Relaxed surfaces of Li2VF6 (P42/mnm)

Miller indices refer to the conventional cell with roughly a = 4.5 Å, c = 8.9 Å. A slab's termination, or an adsorbate's site, needn't be the most stable one. Unless it was free, the lattice is the bulk crystal's, which may come from another functional.

A (110) slab (48 F, 16 Li and 8 V atoms, net moment 8 μB), relaxed in r2SCAN+rVV10:
72
Lattice="6.417 0 0 0 8.8614 0 0 0 27.8069" pbc="T T F"
F 0 0 7.259
F 3.209 3.018 7.866
F 3.209 5.844 7.866
F 1.319 4.431 8.935
V 3.209 4.431 8.942
F 5.098 4.431 8.935
V 0 0 8.981
F 1.276 1.386 9.046
F 5.141 1.386 9.046
F 1.276 7.476 9.046
F 5.141 7.476 9.046
Li 0 2.991 9.199
Li 0 5.87 9.199
Li 3.209 1.577 9.274
Li 3.209 7.285 9.274
F 3.209 3.143 10.331
F 3.209 5.718 10.331
F 3.209 0 10.472
F 0 0 10.842
F 0 3.055 11.074
F 0 5.806 11.074
Li 0 1.461 12.229
Li 0 7.4 12.229
V 3.209 0 12.307
F 1.956 1.377 12.277
F 4.461 1.377 12.277
Li 3.209 2.963 12.274
V 0 4.431 12.342
F 1.808 4.431 12.328
F 4.609 4.431 12.328
Li 3.209 5.898 12.274
F 1.956 7.485 12.277
F 4.461 7.485 12.277
F 0 3.041 13.575
F 0 5.821 13.575
F 0 0 13.699
F 3.209 0 14.108
F 3.209 3.041 14.232
F 3.209 5.821 14.232
V 0 0 15.5
F 1.253 1.377 15.53
F 5.164 1.377 15.53
Li 0 2.963 15.532
F 1.401 4.431 15.479
V 3.209 4.431 15.465
F 5.016 4.431 15.479
Li 0 5.898 15.532
F 1.253 7.485 15.53
F 5.164 7.485 15.53
Li 3.209 1.461 15.578
Li 3.209 7.4 15.578
F 3.209 3.055 16.733
F 3.209 5.806 16.733
F 3.209 0 16.965
F 0 0 17.335
F 0 3.143 17.476
F 0 5.718 17.476
Li 0 1.577 18.533
Li 0 7.285 18.533
Li 3.209 2.991 18.608
Li 3.209 5.87 18.608
V 3.209 0 18.826
F 1.932 1.386 18.761
F 4.485 1.386 18.761
F 1.932 7.476 18.761
F 4.485 7.476 18.761
V 0 4.431 18.865
F 1.89 4.431 18.872
F 4.527 4.431 18.872
F 0 3.018 19.94
F 0 5.844 19.94
F 3.209 0 20.548

A (211) slab (72 F, 24 Li and 12 V atoms, net moment 12 μB), relaxed in r2SCAN+rVV10:
108
Lattice="9.9555 0 0 4.1362 9.2648 0 0 0 27.799" pbc="T T F"
F 12.805 8.511 7.287
F 4.015 4.115 7.499
F 6.635 3.143 8.125
F 4.578 1.667 8.231
F 10.506 7.649 8.176
Li 5.439 0.061 8.501
Li 2.466 4.675 8.55
V 5.01 3.366 8.796
F 2.981 6.403 8.799
V 12.153 8.119 8.832
F 7.238 0.563 9.028
F 10.633 4.69 9.203
F 5.589 5.091 9.378
F 2.186 0.587 9.519
Li 4.72 6.795 9.738
F 13.789 8.621 9.661
Li 7.471 2.246 9.814
F 3.418 3.595 9.796
F 8.743 8.787 10.059
F 8.343 3.875 10.152
F 6.519 7.389 10.225
Li 7.217 5.573 10.349
F 5.744 2.631 10.396
Li 10.249 0.901 10.546
F 11.537 7.687 10.553
F 10.764 2.72 10.809
V 9.987 4.439 10.855
F 9.173 6.108 10.901
V 7.086 9.06 10.887
F 8.477 1.313 11.281
Li 9.792 7.893 11.447
F 3.531 1.44 11.538
F 4.162 6.363 11.472
Li 2.657 3.199 11.553
F 11.611 5.008 11.563
F 1.332 0.017 11.829
F 6.605 5.251 12.095
F 6.267 0.342 12.224
Li 5.233 2.089 12.207
Li 12.331 6.751 12.162
F 7.834 8.229 12.329
F 4.387 3.937 12.379
F 9.385 4.082 12.536
F 12.845 8.525 12.869
V 7.872 0.922 12.966
F 7.062 2.595 13.004
V 4.962 5.543 12.952
F 10.545 7.019 13.163
F 2.087 2.846 13.391
F 5.55 7.167 13.504
F 9.517 1.505 13.627
Li 7.594 4.373 13.594
Li 4.703 9.012 13.589
F 3.322 5.848 13.765
F 4.565 1.742 14.034
Li 10.249 3.217 14.205
F 8.326 6.085 14.173
Li 7.321 7.843 14.21
F 2.337 0.423 14.295
F 5.801 4.744 14.408
F 7.298 0.571 14.636
V 2.926 2.047 14.847
F 10.781 4.995 14.795
V 9.971 6.669 14.834
F 9.134 8.33 14.93
F 8.458 3.508 15.263
F 3.501 3.653 15.42
F 4.189 8.626 15.47
Li 5.512 0.839 15.637
Li 2.655 5.501 15.592
F 11.576 7.248 15.575
F 1.282 2.339 15.704
F 6.555 7.573 15.97
F 6.232 2.582 16.236
Li 5.23 4.391 16.246
F 3.726 1.227 16.327
F 4.357 6.15 16.261
Li 12.187 8.962 16.352
F 9.366 6.277 16.518
F 8.67 1.482 16.898
V 7.856 3.151 16.944
V 4.938 7.795 16.912
F 7.079 4.87 16.99
F 10.443 9.168 17.246
Li 7.594 6.689 17.253
F 12.099 4.959 17.403
Li 10.626 2.017 17.45
F 1.369 0.201 17.574
F 9.5 3.715 17.647
F 13.237 8.068 17.74
F 4.469 3.995 18.003
Li 10.372 5.344 17.985
Li 3.167 0.795 18.061
F 8.19 8.234 18.138
F 5.701 7.003 18.28
F 2.298 2.499 18.421
F 7.21 2.9 18.596
F 10.605 7.027 18.771
F 4.907 1.187 19
V 2.878 4.225 19.003
V 9.826 8.736 18.967
Li 5.422 2.915 19.249
Li 12.404 7.529 19.298
F 3.31 5.923 19.568
F 11.474 9.206 19.623
F 11.208 4.447 19.674
F 3.872 3.475 20.3
F 9.174 8.344 20.512

A (101) slab (36 F, 12 Li and 6 V atoms, net moment 6 μB), relaxed in r2SCAN+rVV10:
54
Lattice="4.5375 0 0 0 9.9555 0 0 0 25.4752" pbc="T T F"
F 0.766 4.924 7.285
F 1.503 9.902 7.285
F 3.494 1.585 7.493
F 3.312 6.563 7.493
Li 4.518 3.178 7.626
Li 2.289 8.156 7.626
F 1.35 2.447 8.561
F 0.918 7.425 8.561
V 2.339 0.849 8.652
V 4.467 5.827 8.652
F 3.495 4.241 8.823
F 3.312 9.219 8.823
F 1.107 0.239 9.845
F 1.162 5.216 9.845
F 3.228 1.707 10.071
Li 2.236 3.456 10.069
F 3.578 6.685 10.071
Li 0.033 8.434 10.069
F 0.912 2.916 11.342
F 1.357 7.894 11.342
Li 0.022 1.129 11.372
Li 2.247 6.107 11.372
F 3.281 4.346 11.574
F 3.525 9.324 11.574
F 1.359 0.393 12.594
F 0.909 5.37 12.594
V 0 3.751 12.738
V 2.269 8.729 12.738
F 3.628 2.132 12.881
F 3.178 7.11 12.881
F 1.256 3.156 13.901
F 1.012 8.134 13.901
Li 2.291 1.395 14.103
F 3.626 4.587 14.133
Li 4.516 6.373 14.103
F 3.18 9.564 14.133
F 0.959 0.818 15.404
Li 2.302 4.046 15.406
F 1.309 5.796 15.404
Li 4.505 9.024 15.406
F 3.375 2.286 15.63
F 3.431 7.264 15.63
F 1.043 3.261 16.652
F 1.226 8.239 16.652
V 0.07 1.675 16.823
V 2.199 6.653 16.823
F 3.619 0.077 16.915
F 3.187 5.055 16.915
Li 0.02 4.324 17.849
Li 2.249 9.302 17.849
F 1.225 0.94 17.982
F 1.044 5.917 17.982
F 3.772 2.578 18.19
F 3.034 7.556 18.19

A (001) slab (24 F, 8 Li and 4 V atoms, net moment 4 μB), relaxed in r2SCAN+rVV10:
36
Lattice="4.5375 0 0 0 4.5375 0 0 0 30.8254" pbc="T T F"
F 1.344 1.344 7.476
F 3.194 3.194 7.476
Li 0 0 7.556
V 2.269 2.269 8.746
F 3.581 0.956 8.792
F 0.956 3.581 8.792
F 1.387 1.387 10.115
F 3.15 3.15 10.115
Li 0 0 10.263
Li 2.269 2.269 11.702
F 3.648 0.889 11.825
F 0.889 3.648 11.825
V 0 0 13.202
F 1.28 1.28 13.197
F 3.257 3.257 13.197
F 3.649 0.889 14.578
F 0.889 3.649 14.578
Li 2.269 2.269 14.679
Li 0 0 16.146
F 1.38 1.38 16.248
F 3.157 3.157 16.248
F 3.549 0.988 17.628
V 2.269 2.269 17.624
F 0.988 3.549 17.628
F 1.379 1.379 19
F 3.158 3.158 19
Li 0 0 19.123
Li 2.269 2.269 20.562
F 3.656 0.881 20.71
F 0.881 3.656 20.71
F 1.312 1.312 22.034
F 3.225 3.225 22.034
V 0 0 22.079
F 3.612 0.925 23.349
Li 2.269 2.269 23.269
F 0.925 3.612 23.349

A (110) slab (72 F, 24 Li and 12 V atoms, net moment 12 μB), relaxed in r2SCAN+rVV10 with the first 36 atoms held:
108
Lattice="6.417 0 0 0 8.8614 0 0 0 34.2239" pbc="T T F"
F 3.209 0 14.11
F 3.209 3.053 14.251
F 3.209 5.808 14.251
V 0 0 15.508
F 1.257 1.378 15.508
F 5.16 1.378 15.508
Li 3.209 1.487 15.508
Li 0 2.944 15.508
F 1.398 4.431 15.508
V 3.209 4.431 15.508
F 5.019 4.431 15.508
Li 0 5.917 15.508
Li 3.209 7.375 15.508
F 1.257 7.484 15.508
F 5.16 7.484 15.508
F 3.209 3.053 16.764
F 3.209 5.808 16.764
F 3.209 0 16.906
F 0 0 17.318
F 0 3.053 17.46
F 0 5.808 17.46
V 3.209 0 18.716
F 1.952 1.378 18.716
F 4.465 1.378 18.716
Li 0 1.487 18.716
Li 3.209 2.944 18.716
V 0 4.431 18.716
F 1.811 4.431 18.716
F 4.606 4.431 18.716
Li 3.209 5.917 18.716
Li 0 7.375 18.716
F 1.952 7.484 18.716
F 4.465 7.484 18.716
F 0 3.053 19.973
F 0 5.808 19.973
F 0 0 20.114
F 0 0 7.264
F 3.209 3.019 7.871
F 3.209 5.843 7.871
F 1.319 4.431 8.941
V 3.209 4.431 8.948
F 5.098 4.431 8.941
V 0 0 8.987
F 1.276 1.386 9.049
F 5.141 1.386 9.049
F 1.276 7.475 9.049
F 5.141 7.475 9.049
Li 0 2.99 9.201
Li 0 5.871 9.201
Li 3.209 1.579 9.275
Li 3.209 7.282 9.275
F 3.209 3.142 10.337
F 3.209 5.719 10.337
F 3.209 0 10.473
F 0 0 10.847
F 0 3.053 11.075
F 0 5.809 11.075
Li 0 1.455 12.245
Li 0 7.407 12.245
V 3.209 0 12.305
F 1.958 1.378 12.283
F 4.459 1.378 12.283
Li 3.209 2.967 12.285
V 0 4.431 12.338
F 1.808 4.431 12.331
F 4.609 4.431 12.331
Li 3.209 5.894 12.285
F 1.958 7.483 12.283
F 4.459 7.483 12.283
F 0 3.043 13.574
F 0 5.818 13.574
F 0 0 13.695
F 3.209 0 20.529
F 3.209 3.043 20.65
F 3.209 5.818 20.65
V 0 0 21.919
F 1.251 1.378 21.941
F 5.166 1.378 21.941
Li 0 2.967 21.939
F 1.401 4.431 21.893
V 3.209 4.431 21.886
F 5.016 4.431 21.893
Li 0 5.894 21.939
F 1.251 7.483 21.941
F 5.166 7.483 21.941
Li 3.209 1.455 21.979
Li 3.209 7.407 21.979
F 3.209 3.053 23.149
F 3.209 5.809 23.149
F 3.209 0 23.377
F 0 0 23.751
F 0 3.142 23.887
F 0 5.719 23.887
Li 0 1.579 24.949
Li 0 7.282 24.949
Li 3.209 2.99 25.023
Li 3.209 5.871 25.023
V 3.209 0 25.237
F 1.932 1.386 25.175
F 4.485 1.386 25.175
F 1.932 7.475 25.175
F 4.485 7.475 25.175
V 0 4.431 25.276
F 1.89 4.431 25.283
F 4.527 4.431 25.283
F 0 3.019 26.353
F 0 5.843 26.353
F 3.209 0 26.96
